Relaxed structures from a DFT study of interstitial B at the Σ5 (210)[001] symmetric tilt grain boundary in fluorite NiSi2

They can include metastable forms and reference structures, such as a clean host or a free molecule. Learned potentials proposed many of the starting structures, and made any amorphous part.

A periodic cell (BNi84Si168), relaxed in r2SCAN with the first 42 atoms held:
253
Lattice="10.7722 0 0 5.3861 12.0437 0 0 0 25.7388" pbc="T T T"
Si 12.147 4.046 0.102
Si 4.014 4.057 0.12
Ni 2.696 5.966 0.09
Si 9.455 10.068 0.102
Si 12.093 10.079 0.12
Ni 10.775 11.988 0.09
Si 9.263 4.115 0.163
Si 6.57 10.136 0.163
Si 6.797 3.93 0.279
Si 14.876 9.952 0.279
Ni 10.621 0.058 0.409
Ni 7.928 6.08 0.409
Si 1.195 1.73 1.262
Si 4.316 1.717 1.298
Si 9.155 1.817 1.287
Si 12.395 7.739 1.298
Si 6.462 7.84 1.287
Si 9.274 7.751 1.262
Ni 6.696 1.787 1.36
Ni 4.003 7.809 1.36
Ni 10.716 3.628 1.915
Ni 8.023 9.65 1.915
Ni 5.268 3.761 1.99
Ni 13.347 9.783 1.99
Si 3.988 5.501 23.761
Si 6.817 5.533 23.784
Si 9.336 5.643 23.813
Si 12.13 5.596 23.805
Si 12.068 11.523 23.761
Si 9.437 11.618 23.805
Si 14.896 11.555 23.784
Si 6.643 11.665 23.813
Ni 5.478 3.757 24.126
Ni 10.667 3.772 24.136
Ni 7.974 9.794 24.136
Ni 13.557 9.779 24.126
Si 9.615 1.795 24.716
Si 6.922 7.817 24.716
Si 6.573 1.77 24.83
Si 3.88 7.792 24.83
Si 2.765 2.062 25.245
Si 10.844 8.084 25.245
Si 12.138 5.444 2.305
Si 3.984 5.64 2.287
Si 9.445 11.466 2.304
Si 12.061 11.663 2.288
Si 6.718 5.473 2.421
Si 9.371 5.472 2.357
Si 6.677 11.493 2.357
Si 14.799 11.494 2.422
Ni 2.698 1.207 3.011
Ni 10.779 7.232 3.004
Ni 8.151 1.215 3.219
Ni 5.457 7.239 3.22
Si 6.714 2.99 3.592
Si 12.111 3.007 3.645
Si 9.418 9.027 3.645
Si 14.792 9.014 3.596
Si 4.007 3.026 3.686
Si 9.449 3.015 3.734
Si 6.758 9.036 3.734
Si 12.088 9.048 3.69
Ni 2.657 4.866 4.141
Ni 10.732 10.885 4.142
Ni 8.098 4.839 4.197
Ni 5.406 10.858 4.196
Si 1.379 0.583 4.83
Si 4.018 0.602 4.827
Si 9.46 6.61 4.821
Si 12.103 6.631 4.817
Si 6.728 0.574 4.871
Si 9.462 0.574 4.9
Si 4.035 6.6 4.873
Si 6.765 6.597 4.902
Ni 5.375 2.376 5.476
Ni 10.832 2.377 5.5
Ni 8.139 8.398 5.503
Ni 13.455 8.402 5.485
Si 4.028 4.213 5.978
Si 6.736 4.18 5.989
Si 9.449 4.198 6.004
Si 12.147 4.22 5.992
Si 6.753 10.215 6.005
Si 9.453 10.242 5.997
Si 12.102 10.236 5.983
Si 14.823 10.201 5.992
Ni 10.792 5.995 6.614
Ni 8.089 12.007 6.634
Ni 5.385 5.96 6.675
Ni 13.468 11.979 6.667
Si 9.441 1.728 7.247
Si 6.751 7.75 7.249
Si 6.733 1.744 7.263
Si 1.372 1.751 7.268
Si 4.056 1.758 7.273
Si 4.04 7.771 7.275
Si 9.457 7.772 7.268
Si 12.136 7.785 7.286
Ni 2.712 3.594 7.763
Ni 8.1 3.562 7.754
Ni 5.413 9.58 7.759
Ni 10.787 9.618 7.77
Si 9.441 5.363 8.392
Si 12.137 5.381 8.404
Si 6.755 11.375 8.424
Si 9.425 11.391 8.429
Si 4.069 5.345 8.496
Si 6.738 5.32 8.463
Si 14.81 11.334 8.459
Si 12.156 11.36 8.492
Ni 10.775 1.091 9.039
Ni 8.096 7.113 9.042
Ni 5.398 1.102 9.056
Ni 13.477 7.138 9.083
Si 9.44 2.92 9.545
Si 1.345 2.958 9.546
Si 6.769 8.943 9.543
Si 6.752 2.922 9.615
Si 4.055 2.961 9.613
Si 4.08 8.952 9.641
Si 9.418 8.986 9.554
Si 12.114 8.988 9.64
Ni 10.787 4.77 10.156
Ni 8.089 10.777 10.238
Ni 5.425 4.712 10.257
Ni 13.506 10.729 10.265
Si 6.71 0.408 10.923
Si 9.51 0.381 10.936
Si 1.264 0.485 10.915
Si 4.103 0.508 10.883
Si 6.815 6.406 10.937
Si 4.042 6.459 10.924
Si 9.358 6.49 10.934
Si 12.15 6.535 10.889
Ni 2.638 2.254 11.245
Ni 8.136 2.227 11.259
Ni 5.498 8.275 11.268
Ni 10.674 8.286 11.262
Si 9.227 4.191 11.806
Si 6.547 10.248 11.846
Si 12.327 4.227 11.922
Si 9.564 10.266 11.966
Si 5.284 3.954 12.358
Si 13.389 9.971 12.371
Ni 13.472 6.078 12.923
Ni 5.378 0.038 12.952
Si 9.525 1.827 13.025
Si 4.082 1.953 12.992
Si 6.676 1.963 12.968
B 10.727 3.469 13.003
Si 6.906 7.914 13.031
Si 4.016 7.997 12.97
Si 12.15 7.975 12.989
Si 1.37 1.973 13.12
Si 9.353 8.101 13.15
Ni 8.236 5.915 13.259
Ni 5.535 12.005 13.252
Si 6.841 4.284 14.116
Si 14.965 10.317 14.125
Si 3.748 4.311 14.175
Si 7.007 10.226 14.15
Ni 9.462 10.252 14.233
Si 11.844 10.322 14.163
Ni 12.19 4.249 14.271
Si 9.495 4.25 14.343
Ni 8.082 2.38 14.791
Ni 5.455 8.428 14.78
Ni 2.825 2.242 14.853
Ni 10.893 8.282 14.857
Si 4.102 0.369 15.16
Si 6.694 0.561 15.182
Si 9.479 0.558 15.229
Si 12.178 6.398 15.166
Si 4.033 6.614 15.175
Si 6.782 6.574 15.225
Si 1.354 0.544 15.291
Si 9.451 6.585 15.301
Ni 5.375 4.817 15.882
Ni 13.464 10.838 15.879
Ni 10.695 4.823 16.147
Ni 8.006 10.828 16.089
Si 1.376 3.039 16.463
Si 6.717 3.01 16.536
Si 4.053 9.041 16.511
Si 9.448 9.058 16.47
Si 4.072 2.991 16.565
Si 9.394 2.995 16.606
Si 6.71 9.03 16.607
Si 12.149 9.019 16.563
Ni 5.414 1.147 17.025
Ni 13.506 7.184 17.007
Ni 10.751 1.181 17.061
Ni 8.058 7.205 17.062
Si 4.054 5.419 17.699
Si 6.7 5.435 17.703
Si 12.139 11.435 17.701
Si 14.776 11.454 17.709
Si 9.382 5.459 17.811
Si 12.136 5.454 17.766
Si 6.698 11.465 17.776
Si 9.425 11.461 17.75
Ni 2.709 3.64 18.354
Ni 8.018 3.638 18.37
Ni 5.327 9.662 18.371
Ni 10.783 9.663 18.356
Si 1.337 1.838 18.861
Si 4.052 1.802 18.863
Si 6.704 1.795 18.875
Si 9.403 1.815 18.881
Si 4.014 7.822 18.87
Si 6.708 7.844 18.878
Si 12.137 7.831 18.858
Si 9.418 7.86 18.869
Ni 8.06 0.026 19.512
Ni 2.689 0.058 19.545
Ni 5.368 6.05 19.505
Ni 10.779 6.09 19.562
Si 6.701 4.264 20.142
Si 9.413 4.291 20.121
Si 12.121 4.271 20.148
Si 6.715 10.31 20.12
Si 9.425 10.294 20.148
Si 14.785 10.286 20.141
Si 4.023 4.252 20.163
Si 12.099 10.274 20.164
Ni 5.372 2.417 20.646
Ni 10.747 2.453 20.625
Ni 13.454 8.442 20.643
Ni 8.053 8.475 20.626
Si 6.727 0.641 21.311
Si 1.347 0.701 21.336
Si 9.402 0.662 21.299
Si 4.035 6.664 21.308
Si 6.708 6.683 21.297
Si 9.427 6.727 21.344
Si 4.004 0.674 21.37
Si 12.088 6.701 21.38
Ni 2.679 4.902 21.95
Ni 8.072 4.926 21.9
Ni 5.379 10.949 21.903
Ni 10.755 10.924 21.951
Si 6.744 3.057 22.428
Si 9.396 3.098 22.41
Si 6.703 9.12 22.411
Si 14.823 9.08 22.427
Si 4.041 3.049 22.512
Si 12.078 3.087 22.508
Si 9.385 9.108 22.51
Si 12.12 9.072 22.511
Ni 2.653 1.31 23.136
Ni 8.07 1.268 23.11
Ni 5.377 7.29 23.11
Ni 10.733 7.333 23.141

A periodic cell (BNi84Si168), relaxed in r2SCAN with the first 42 atoms held:
253
Lattice="10.7722 0 0 5.3861 12.0437 0 0 0 25.7388" pbc="T T T"
Si 12.147 4.046 0.102
Si 4.014 4.057 0.12
Ni 2.696 5.966 0.09
Si 9.455 10.068 0.102
Si 12.093 10.079 0.12
Ni 10.775 11.988 0.09
Si 9.263 4.115 0.163
Si 6.57 10.136 0.163
Si 6.797 3.93 0.279
Si 14.876 9.952 0.279
Ni 10.621 0.058 0.409
Ni 7.928 6.08 0.409
Si 1.195 1.73 1.262
Si 4.316 1.717 1.298
Si 9.155 1.817 1.287
Si 12.395 7.739 1.298
Si 6.462 7.84 1.287
Si 9.274 7.751 1.262
Ni 6.696 1.787 1.36
Ni 4.003 7.809 1.36
Ni 10.716 3.628 1.915
Ni 8.023 9.65 1.915
Ni 5.268 3.761 1.99
Ni 13.347 9.783 1.99
Si 3.988 5.501 23.761
Si 6.817 5.533 23.784
Si 9.336 5.643 23.813
Si 12.13 5.596 23.805
Si 12.068 11.523 23.761
Si 9.437 11.618 23.805
Si 14.896 11.555 23.784
Si 6.643 11.665 23.813
Ni 5.478 3.757 24.126
Ni 10.667 3.772 24.136
Ni 7.974 9.794 24.136
Ni 13.557 9.779 24.126
Si 9.615 1.795 24.716
Si 6.922 7.817 24.716
Si 6.573 1.77 24.83
Si 3.88 7.792 24.83
Si 2.765 2.062 25.245
Si 10.844 8.084 25.245
Si 12.142 5.439 2.292
Si 3.981 5.636 2.277
Si 9.447 11.459 2.307
Si 12.061 11.659 2.286
Si 6.72 5.467 2.417
Si 9.371 5.468 2.353
Si 6.676 11.486 2.358
Si 14.799 11.49 2.419
Ni 2.7 1.197 3.012
Ni 10.786 7.222 3.007
Ni 8.149 1.205 3.214
Ni 5.451 7.229 3.211
Si 6.715 2.979 3.588
Si 12.108 2.991 3.64
Si 9.428 9.026 3.621
Si 14.79 9.004 3.594
Si 4.014 3.01 3.685
Si 9.449 3.001 3.727
Si 6.748 9.033 3.71
Si 12.091 9.041 3.689
Ni 2.656 4.848 4.124
Ni 10.739 10.876 4.147
Ni 8.101 4.825 4.188
Ni 5.401 10.846 4.196
Si 1.382 0.563 4.829
Si 4.02 0.587 4.828
Si 9.465 6.592 4.817
Si 12.111 6.611 4.815
Si 6.737 0.559 4.872
Si 9.451 0.554 4.897
Si 4.025 6.585 4.858
Si 6.766 6.581 4.88
Ni 8.141 8.395 5.435
Ni 10.822 2.346 5.488
Ni 5.388 2.353 5.472
Ni 13.455 8.385 5.485
Si 4.03 4.186 5.955
Si 6.744 4.158 5.981
Si 9.45 4.171 5.992
Si 12.144 4.189 5.968
Si 6.755 10.191 5.995
Si 9.453 10.215 5.989
Si 12.107 10.218 5.988
Si 14.817 10.188 5.995
Ni 5.374 5.936 6.646
Ni 10.802 5.959 6.617
Ni 8.092 11.975 6.635
Ni 13.467 11.963 6.675
Si 6.735 7.747 7.165
Si 9.47 7.764 7.183
Si 1.359 1.707 7.255
Si 4.069 1.714 7.265
Si 6.731 1.721 7.279
Si 9.449 1.701 7.252
Si 4.042 7.745 7.274
Si 12.136 7.758 7.283
Ni 2.709 3.532 7.703
Ni 8.111 3.539 7.748
Ni 5.412 9.562 7.754
Ni 10.782 9.584 7.767
Si 4.037 5.296 8.444
Si 6.722 5.277 8.423
Si 9.463 5.32 8.4
Si 12.165 5.323 8.383
Si 6.758 11.347 8.43
Si 9.423 11.352 8.434
Si 12.156 11.325 8.495
Si 14.814 11.313 8.472
Ni 8.089 7.114 8.873
Ni 5.392 1.057 9.074
Ni 10.785 1.06 9.053
Ni 13.479 7.102 9.071
Si 1.38 2.905 9.521
Si 9.463 2.894 9.534
Si 6.776 8.905 9.523
Si 9.402 8.945 9.546
Si 4.004 2.893 9.583
Si 6.763 2.879 9.636
Si 4.078 8.914 9.636
Si 12.122 8.959 9.632
Ni 5.341 4.624 10.184
Ni 10.873 4.693 10.175
Ni 8.081 10.743 10.247
Ni 13.508 10.692 10.263
Si 6.718 6.397 10.673
Si 9.462 6.511 10.669
Si 6.7 0.362 10.94
Si 1.282 0.461 10.939
Si 4.09 0.485 10.905
Si 4.027 6.385 10.932
Si 12.157 6.531 10.89
Si 9.558 0.282 10.987
Ni 8.194 2.122 11.24
Ni 2.621 2.24 11.264
Ni 5.501 8.207 11.256
Ni 10.678 8.288 11.263
Si 9.304 4.129 11.75
Si 6.567 10.159 11.838
Si 12.338 4.248 11.943
B 8.073 5.661 11.872
Si 9.568 10.236 11.976
Si 5.331 3.966 12.362
Si 13.383 9.955 12.372
Si 6.694 1.979 12.949
Ni 5.372 0.04 12.959
Si 9.614 1.905 13.007
Si 4.082 1.974 12.994
Ni 13.472 6.094 12.959
Si 4.034 7.999 12.973
Si 12.123 7.978 12.999
Si 1.25 2.105 13.131
Si 6.808 7.949 13.104
Si 9.439 8.122 13.226
Ni 5.577 11.894 13.18
Ni 8.164 6.247 13.778
Si 9.653 4.344 14.143
Si 6.883 4.397 14.143
Si 14.93 10.342 14.142
Si 3.757 4.31 14.158
Ni 12.148 4.264 14.215
Si 7.005 10.197 14.168
Ni 9.47 10.255 14.247
Si 11.865 10.354 14.179
Ni 8.145 2.462 14.733
Ni 2.791 2.264 14.841
Ni 10.964 8.335 14.92
Ni 5.363 8.477 14.856
Si 4.089 0.392 15.154
Si 6.705 0.639 15.151
Si 9.486 0.597 15.193
Si 12.187 6.413 15.169
Si 4.004 6.615 15.189
Si 1.346 0.548 15.259
Si 6.688 6.666 15.424
Si 9.525 6.665 15.496
Ni 5.335 4.827 15.908
Ni 13.451 10.925 15.89
Ni 10.74 4.815 16.121
Ni 7.998 10.843 16.093
Si 1.378 3.039 16.472
Si 6.735 3.047 16.486
Si 9.449 9.083 16.491
Si 4.041 3.01 16.558
Si 9.405 3.038 16.573
Si 6.702 9.051 16.641
Si 12.188 9.085 16.606
Si 14.778 9.103 16.558
Ni 5.413 1.189 16.994
Ni 10.749 1.203 17.042
Ni 13.5 7.206 17.036
Ni 8.06 7.263 17.204
Si 4.034 5.431 17.728
Si 6.696 5.454 17.717
Si 9.43 11.493 17.741
Si 12.127 11.484 17.707
Si 14.776 11.495 17.711
Si 9.394 5.46 17.791
Si 12.142 5.459 17.776
Si 6.691 11.492 17.773
Ni 2.701 3.648 18.375
Ni 8.017 3.658 18.353
Ni 5.317 9.694 18.392
Ni 10.787 9.696 18.369
Si 4.058 1.823 18.854
Si 6.699 1.821 18.856
Si 9.401 1.843 18.859
Si 1.33 1.851 18.856
Si 4.019 7.838 18.884
Si 12.124 7.848 18.872
Si 6.689 7.886 18.945
Si 9.437 7.9 18.935
Ni 2.693 0.077 19.538
Ni 8.057 0.056 19.512
Ni 5.367 6.064 19.519
Ni 10.776 6.093 19.556
Si 6.706 4.274 20.139
Si 9.407 4.298 20.117
Si 6.722 10.33 20.129
Si 4.023 4.262 20.168
Si 12.114 4.279 20.156
Si 9.42 10.312 20.157
Si 12.107 10.297 20.169
Si 14.769 10.312 20.151
Ni 5.376 2.429 20.641
Ni 10.739 2.461 20.619
Ni 13.45 8.454 20.648
Ni 8.054 8.504 20.673
Si 1.345 0.714 21.334
Si 6.727 0.657 21.314
Si 9.397 0.677 21.3
Si 4.026 6.672 21.317
Si 6.714 6.694 21.307
Si 9.422 6.734 21.345
Si 4.006 0.687 21.368
Si 12.091 6.704 21.38
Ni 8.073 4.931 21.9
Ni 5.375 10.963 21.902
Ni 2.677 4.904 21.953
Ni 10.758 10.935 21.95
Si 6.744 3.062 22.427
Si 9.394 3.102 22.41
Si 6.692 9.135 22.428
Si 14.825 9.087 22.429
Si 4.043 3.053 22.511
Si 12.076 3.088 22.506
Si 9.393 9.121 22.526
Si 12.117 9.08 22.516
Ni 2.653 1.312 23.136
Ni 8.07 1.273 23.115
Ni 5.374 7.292 23.111
Ni 10.735 7.334 23.138

A periodic cell (BNi84Si168), relaxed in r2SCAN with the first 42 atoms held:
253
Lattice="10.7722 0 0 5.3861 12.0437 0 0 0 25.7388" pbc="T T T"
Si 12.147 4.046 0.102
Si 4.014 4.057 0.12
Ni 2.696 5.966 0.09
Si 9.455 10.068 0.102
Si 12.093 10.079 0.12
Ni 10.775 11.988 0.09
Si 9.263 4.115 0.163
Si 6.57 10.136 0.163
Si 6.797 3.93 0.279
Si 14.876 9.952 0.279
Ni 10.621 0.058 0.409
Ni 7.928 6.08 0.409
Si 1.195 1.73 1.262
Si 4.316 1.717 1.298
Si 9.155 1.817 1.287
Si 12.395 7.739 1.298
Si 6.462 7.84 1.287
Si 9.274 7.751 1.262
Ni 6.696 1.787 1.36
Ni 4.003 7.809 1.36
Ni 10.716 3.628 1.915
Ni 8.023 9.65 1.915
Ni 5.268 3.761 1.99
Ni 13.347 9.783 1.99
Si 3.988 5.501 23.761
Si 6.817 5.533 23.784
Si 9.336 5.643 23.813
Si 12.13 5.596 23.805
Si 12.068 11.523 23.761
Si 9.437 11.618 23.805
Si 14.896 11.555 23.784
Si 6.643 11.665 23.813
Ni 5.478 3.757 24.126
Ni 10.667 3.772 24.136
Ni 7.974 9.794 24.136
Ni 13.557 9.779 24.126
Si 9.615 1.795 24.716
Si 6.922 7.817 24.716
Si 6.573 1.77 24.83
Si 3.88 7.792 24.83
Si 2.765 2.062 25.245
Si 10.844 8.084 25.245
Si 12.136 5.446 2.301
Si 3.982 5.641 2.285
Si 9.444 11.466 2.31
Si 12.063 11.664 2.29
Si 6.718 5.474 2.422
Si 9.371 5.473 2.357
Si 6.676 11.494 2.355
Si 14.798 11.496 2.419
Ni 2.693 1.21 3.017
Ni 10.779 7.231 3.011
Ni 8.155 1.218 3.22
Ni 5.455 7.241 3.218
Si 6.717 2.993 3.59
Si 9.423 9.035 3.64
Si 14.79 9.017 3.598
Si 4.006 3.029 3.684
Si 9.451 3.018 3.74
Si 12.104 3.009 3.653
Si 6.755 9.043 3.728
Si 12.086 9.053 3.693
Ni 2.652 4.869 4.137
Ni 8.1 4.842 4.196
Ni 5.405 10.864 4.191
Ni 10.737 10.894 4.152
Si 1.372 0.589 4.837
Si 4.016 0.607 4.829
Si 9.463 6.61 4.832
Si 12.099 6.631 4.829
Si 6.736 0.579 4.872
Si 9.463 0.58 4.905
Si 4.025 6.609 4.866
Si 6.768 6.604 4.895
Ni 5.381 2.382 5.471
Ni 10.821 2.382 5.522
Ni 8.142 8.411 5.482
Ni 13.448 8.408 5.492
Si 4.024 4.218 5.964
Si 6.74 4.187 5.984
Si 9.434 4.202 6.017
Si 12.148 4.223 5.992
Si 6.754 10.225 6
Si 9.45 10.248 6
Si 12.106 10.246 5.996
Si 14.819 10.214 5.989
Ni 10.791 5.988 6.64
Ni 8.084 12.014 6.645
Ni 5.376 5.971 6.659
Ni 13.48 11.993 6.683
Si 6.744 7.771 7.216
Si 9.455 7.781 7.247
Si 6.733 1.743 7.254
Si 9.444 1.745 7.285
Si 1.367 1.757 7.287
Si 4.06 1.752 7.256
Si 4.033 7.785 7.28
Si 12.134 7.79 7.296
Ni 5.41 9.598 7.748
Ni 2.722 3.596 7.76
Ni 8.078 3.581 7.789
Ni 10.781 9.616 7.778
Si 9.465 5.356 8.432
Si 12.133 5.371 8.421
Si 6.744 11.398 8.438
Si 9.42 11.394 8.441
Si 6.687 5.334 8.451
Si 4.059 5.365 8.463
Si 12.156 11.364 8.498
Si 14.826 11.36 8.481
Ni 8.075 7.127 9.002
Ni 5.399 1.093 9.065
Ni 10.793 1.11 9.104
Ni 13.481 7.142 9.107
Si 6.754 8.983 9.53
Si 1.379 2.95 9.573
Si 4.064 2.939 9.56
Si 6.71 2.915 9.586
Si 9.453 2.927 9.58
Si 4.069 8.993 9.629
Si 9.402 9.008 9.558
Si 12.114 9.012 9.651
Ni 10.839 4.725 10.249
Ni 5.318 4.685 10.321
Ni 8.073 10.818 10.257
Ni 13.503 10.77 10.278
Si 6.776 6.487 10.805
Si 9.368 6.518 10.839
Si 4.103 0.531 10.92
Si 12.126 6.578 10.88
Si 6.71 0.423 10.953
Si 9.496 0.433 10.981
Si 1.332 0.578 10.981
Si 3.991 6.443 10.957
Ni 2.761 2.403 11.303
Ni 8.08 2.351 11.319
Ni 5.471 8.252 11.257
Ni 10.66 8.287 11.26
Si 6.848 4.285 11.911
Si 9.301 4.308 11.877
B 3.83 4.352 11.904
Si 6.558 10.229 11.851
Si 12.374 4.314 11.981
Si 9.533 10.242 11.976
Si 13.386 9.977 12.379
Ni 10.764 11.985 12.916
Si 9.615 1.921 13.027
Si 4.222 2.032 13.026
Ni 2.739 6.094 13.017
Si 6.881 7.933 13.043
Si 4.022 8.024 12.988
Si 12.145 7.984 12.994
Si 6.621 1.931 13.053
Si 1.272 2.127 13.135
Si 9.358 8.081 13.168
Ni 5.571 11.967 13.176
Ni 8.181 5.974 13.514
Si 3.845 4.264 14.053
Si 14.971 10.336 14.123
Si 6.825 4.238 14.241
Si 9.697 4.213 14.195
Ni 12.157 4.237 14.24
Si 7.018 10.214 14.158
Ni 9.454 10.215 14.25
Si 11.843 10.302 14.185
Ni 2.842 2.262 14.822
Ni 8.146 2.388 14.783
Ni 5.439 8.444 14.803
Ni 10.906 8.267 14.87
Si 4.107 0.362 15.134
Si 9.5 0.549 15.215
Si 6.718 0.556 15.196
Si 12.177 6.391 15.181
Si 4.017 6.603 15.168
Si 1.371 0.556 15.257
Si 6.758 6.595 15.284
Si 9.461 6.573 15.362
Ni 5.339 4.796 15.834
Ni 13.466 10.838 15.884
Ni 10.722 4.792 16.12
Ni 8.005 10.836 16.091
Si 1.395 3.02 16.456
Si 6.737 2.999 16.54
Si 4.044 9.041 16.526
Si 9.443 9.05 16.468
Si 4.054 2.98 16.57
Si 9.41 3 16.61
Si 6.715 9.034 16.616
Si 12.16 9.015 16.569
Ni 5.424 1.151 17.021
Ni 10.768 1.177 17.05
Ni 13.509 7.176 17.016
Ni 8.056 7.21 17.102
Si 4.045 5.397 17.683
Si 6.693 5.425 17.684
Si 12.139 11.435 17.708
Si 9.432 11.464 17.746
Si 14.787 11.457 17.706
Si 9.393 5.442 17.785
Si 12.139 5.439 17.764
Si 6.701 11.464 17.778
Ni 2.705 3.629 18.368
Ni 8.016 3.64 18.371
Ni 5.329 9.661 18.378
Ni 10.784 9.659 18.352
Si 1.338 1.831 18.863
Si 4.059 1.8 18.864
Si 6.706 1.793 18.881
Si 9.408 1.817 18.869
Si 4.016 7.819 18.87
Si 6.706 7.846 18.895
Si 12.137 7.824 18.858
Si 9.42 7.86 18.884
Ni 8.068 0.029 19.51
Ni 2.697 0.055 19.545
Ni 5.366 6.039 19.486
Ni 10.778 6.08 19.548
Si 6.704 4.261 20.143
Si 9.41 4.288 20.118
Si 12.12 4.266 20.15
Si 6.721 10.31 20.122
Si 9.426 10.289 20.148
Si 14.784 10.287 20.143
Si 4.022 4.246 20.166
Si 12.103 10.274 20.16
Ni 5.375 2.416 20.65
Ni 10.743 2.451 20.623
Ni 13.453 8.441 20.643
Ni 8.053 8.476 20.64
Si 6.731 0.641 21.311
Si 1.348 0.701 21.335
Si 9.402 0.661 21.301
Si 4.033 6.658 21.299
Si 6.708 6.678 21.289
Si 9.428 6.722 21.339
Si 4.006 0.674 21.372
Si 12.088 6.697 21.373
Ni 8.073 4.926 21.902
Ni 5.38 10.949 21.903
Ni 10.759 10.923 21.948
Ni 2.678 4.901 21.951
Si 6.745 3.057 22.429
Si 9.396 3.096 22.41
Si 6.701 9.121 22.415
Si 14.823 9.08 22.426
Si 4.042 3.049 22.512
Si 12.077 3.085 22.506
Si 9.387 9.108 22.513
Si 12.121 9.071 22.511
Ni 2.653 1.31 23.137
Ni 8.07 1.268 23.112
Ni 5.376 7.287 23.102
Ni 10.734 7.331 23.138
